Relaxed structures from a DFT study of the reaction S (adatom) + Si (top layer) → S (top layer) + Si (adatom) (an adatom's exchange into the top layer) on clean Si(001)-2×1, strained by −3.0% in its plane

They can include metastable forms and reference structures, such as a clean host or a free molecule. Learned potentials proposed many of the starting structures, and made any amorphous part.

A slab (H32SSi112), relaxed in r2SCAN+rVV10 with the first 64 atoms held:
145
Lattice="14.9135 0 0 0 14.9135 0 0 0 25" pbc="T T F"
H 1.864 0.753 6
H 5.593 0.753 6
H 9.321 0.753 6
H 13.049 0.753 6
H 1.864 2.975 6
H 5.593 2.975 6
H 9.321 2.975 6
H 13.049 2.975 6
H 1.864 4.482 6
H 5.593 4.482 6
H 9.321 4.482 6
H 13.049 4.482 6
H 1.864 6.704 6
H 5.593 6.704 6
H 9.321 6.704 6
H 13.049 6.704 6
H 1.864 8.21 6
H 5.593 8.21 6
H 9.321 8.21 6
H 13.049 8.21 6
H 1.864 10.432 6
H 5.593 10.432 6
H 9.321 10.432 6
H 13.049 10.432 6
H 1.864 11.938 6
H 5.593 11.938 6
H 9.321 11.938 6
H 13.049 11.938 6
H 1.864 14.16 6
H 5.593 14.16 6
H 9.321 14.16 6
H 13.049 14.16 6
Si 1.864 1.864 6.993
Si 5.593 1.864 6.993
Si 9.321 1.864 6.993
Si 13.049 1.864 6.993
Si 1.864 5.593 6.993
Si 5.593 5.593 6.993
Si 9.321 5.593 6.993
Si 13.049 5.593 6.993
Si 1.864 9.321 6.993
Si 5.593 9.321 6.993
Si 9.321 9.321 6.993
Si 13.049 9.321 6.993
Si 1.864 13.049 6.993
Si 5.593 13.049 6.993
Si 9.321 13.049 6.993
Si 13.049 13.049 6.993
Si 0 1.864 8.38
Si 3.728 1.864 8.38
Si 7.457 1.864 8.38
Si 11.185 1.864 8.38
Si 0 5.593 8.38
Si 3.728 5.593 8.38
Si 7.457 5.593 8.38
Si 11.185 5.593 8.38
Si 0 9.321 8.38
Si 3.728 9.321 8.38
Si 7.457 9.321 8.38
Si 11.185 9.321 8.38
Si 0 13.049 8.38
Si 3.728 13.049 8.38
Si 7.457 13.049 8.38
Si 11.185 13.049 8.38
Si 3.789 0 9.77
Si 7.439 0 9.768
Si 11.243 0 9.773
Si 14.89 0 9.769
Si 3.748 3.727 9.763
Si 7.396 3.727 9.767
Si 11.208 3.725 9.758
Si 14.859 3.726 9.764
Si 3.795 7.457 9.774
Si 7.439 7.457 9.774
Si 11.226 7.457 9.779
Si 14.891 7.457 9.769
Si 3.749 11.187 9.763
Si 7.396 11.187 9.767
Si 11.209 11.188 9.757
Si 14.86 11.188 9.765
Si 9.307 11.183 11.049
Si 1.885 0.001 11.063
Si 1.845 3.729 11.062
Si 9.306 3.725 11.05
Si 1.886 7.458 11.064
Si 9.332 7.455 11.099
Si 1.845 11.187 11.063
Si 9.342 14.912 11.074
Si 5.621 0 11.246
Si 5.562 3.727 11.241
Si 13.026 3.716 11.232
Si 13.065 7.457 11.245
Si 5.562 11.187 11.241
Si 13.027 11.198 11.232
Si 13.073 0 11.254
Si 5.624 7.458 11.26
Si 1.861 1.866 12.426
Si 9.312 1.87 12.429
Si 1.866 5.592 12.426
Si 9.285 5.567 12.433
Si 1.868 9.323 12.426
Si 9.285 9.344 12.435
Si 9.313 13.038 12.425
Si 1.862 13.051 12.427
Si 5.59 1.865 12.674
Si 13.042 1.868 12.684
Si 5.596 5.578 12.681
Si 13.074 5.577 12.657
Si 5.596 9.336 12.682
Si 13.074 9.337 12.656
Si 5.591 13.049 12.674
Si 13.043 13.046 12.684
Si 11.115 5.56 13.939
Si 11.115 9.356 13.939
Si 3.638 1.748 13.976
Si 11.085 1.743 13.987
Si 0.086 1.982 13.979
Si 7.535 1.987 13.985
Si 7.544 5.447 13.986
Si 0.094 5.466 13.98
Si 3.642 5.711 13.976
Si 3.643 9.207 13.977
Si 0.095 9.444 13.978
Si 7.544 9.469 13.988
Si 0.086 12.928 13.979
Si 7.539 12.928 13.981
Si 3.639 13.168 13.978
Si 11.085 13.173 13.985
Si 8.445 0.001 14.71
Si 2.735 3.731 14.721
Si 0.99 7.455 14.716
Si 2.737 11.186 14.726
Si 0.991 14.912 14.719
Si 10.109 3.67 14.77
Si 10.111 11.247 14.77
Si 8.073 7.457 15.014
Si 10.393 7.458 15.026
Si 3.192 0.002 15.512
Si 10.643 0.001 15.516
Si 0.533 3.724 15.521
Si 3.191 7.458 15.511
Si 0.533 11.187 15.521
Si 7.913 3.717 15.563
Si 7.916 11.201 15.563
S 9.259 7.457 16.848

A slab (H32SSi112), relaxed in r2SCAN+rVV10 with the first 64 atoms held:
145
Lattice="14.9135 0 0 0 14.9135 0 0 0 25" pbc="T T F"
H 1.864 0.753 6
H 5.593 0.753 6
H 9.321 0.753 6
H 13.049 0.753 6
H 1.864 2.975 6
H 5.593 2.975 6
H 9.321 2.975 6
H 13.049 2.975 6
H 1.864 4.482 6
H 5.593 4.482 6
H 9.321 4.482 6
H 13.049 4.482 6
H 1.864 6.704 6
H 5.593 6.704 6
H 9.321 6.704 6
H 13.049 6.704 6
H 1.864 8.21 6
H 5.593 8.21 6
H 9.321 8.21 6
H 13.049 8.21 6
H 1.864 10.432 6
H 5.593 10.432 6
H 9.321 10.432 6
H 13.049 10.432 6
H 1.864 11.938 6
H 5.593 11.938 6
H 9.321 11.938 6
H 13.049 11.938 6
H 1.864 14.16 6
H 5.593 14.16 6
H 9.321 14.16 6
H 13.049 14.16 6
Si 1.864 1.864 6.993
Si 5.593 1.864 6.993
Si 9.321 1.864 6.993
Si 13.049 1.864 6.993
Si 1.864 5.593 6.993
Si 5.593 5.593 6.993
Si 9.321 5.593 6.993
Si 13.049 5.593 6.993
Si 1.864 9.321 6.993
Si 5.593 9.321 6.993
Si 9.321 9.321 6.993
Si 13.049 9.321 6.993
Si 1.864 13.049 6.993
Si 5.593 13.049 6.993
Si 9.321 13.049 6.993
Si 13.049 13.049 6.993
Si 0 1.864 8.38
Si 3.728 1.864 8.38
Si 7.457 1.864 8.38
Si 11.185 1.864 8.38
Si 0 5.593 8.38
Si 3.728 5.593 8.38
Si 7.457 5.593 8.38
Si 11.185 5.593 8.38
Si 0 9.321 8.38
Si 3.728 9.321 8.38
Si 7.457 9.321 8.38
Si 11.185 9.321 8.38
Si 0 13.049 8.38
Si 3.728 13.049 8.38
Si 7.457 13.049 8.38
Si 11.185 13.049 8.38
Si 7.449 7.467 9.734
Si 11.263 7.458 9.745
Si 3.784 0.002 9.782
Si 7.424 0.005 9.782
Si 14.903 0.002 9.78
Si 3.741 3.732 9.773
Si 7.411 3.721 9.759
Si 11.193 3.723 9.76
Si 14.844 3.728 9.772
Si 3.769 7.456 9.758
Si 14.898 7.46 9.765
Si 3.753 11.178 9.778
Si 7.402 11.184 9.776
Si 11.208 11.188 9.762
Si 14.867 11.178 9.785
Si 11.238 14.912 9.772
Si 9.356 7.455 11.01
Si 1.893 0.014 11.101
Si 9.336 0.004 11.076
Si 1.829 3.702 11.075
Si 9.299 3.719 11.076
Si 1.88 7.434 11.08
Si 1.858 11.158 11.102
Si 9.31 11.191 11.071
Si 5.587 3.706 11.22
Si 12.998 3.713 11.238
Si 5.626 7.498 11.174
Si 13.076 7.456 11.231
Si 13.017 11.188 11.246
Si 13.071 14.908 11.245
Si 5.605 0.032 11.28
Si 5.573 11.195 11.262
Si 1.772 5.569 12.437
Si 9.311 5.618 12.381
Si 9.347 9.294 12.379
Si 1.872 13.039 12.441
Si 9.318 13.051 12.44
Si 1.885 1.876 12.486
Si 9.306 1.864 12.455
Si 5.649 5.631 12.54
Si 1.899 9.27 12.481
Si 12.976 5.591 12.641
Si 5.546 1.902 12.738
Si 13.033 1.851 12.678
Si 5.612 9.304 12.674
Si 13.019 9.315 12.661
Si 13.045 13.047 12.687
Si 5.591 13.063 12.691
Si 3.691 5.621 13.751
Si 7.569 5.573 13.889
Si 7.616 9.354 13.891
Si 11.089 1.743 14.001
Si 0.067 1.975 13.977
Si 7.52 2.025 14.002
Si 14.889 5.386 13.963
Si 11.035 5.727 13.954
Si 3.7 9.21 14.041
Si 11.065 9.175 13.967
Si 0.056 9.435 13.968
Si 0.092 12.932 13.98
Si 7.542 12.919 13.988
Si 3.644 13.199 14.001
Si 11.093 13.171 13.996
Si 3.595 1.915 14.087
Si 0.984 0.007 14.736
Si 10.169 3.732 14.699
Si 0.788 7.39 14.677
Si 10.194 11.175 14.698
Si 8.421 0.019 14.76
Si 2.762 11.207 14.758
S 7.967 7.462 15.069
Si 2.806 3.863 15.205
Si 3.046 7.324 15.31
Si 3.18 0.05 15.509
Si 10.631 0 15.527
Si 0.433 3.706 15.537
Si 7.962 3.843 15.465
Si 10.379 7.448 15.506
Si 7.991 11.098 15.456
Si 0.545 11.173 15.5
Si 4.305 5.445 16.059
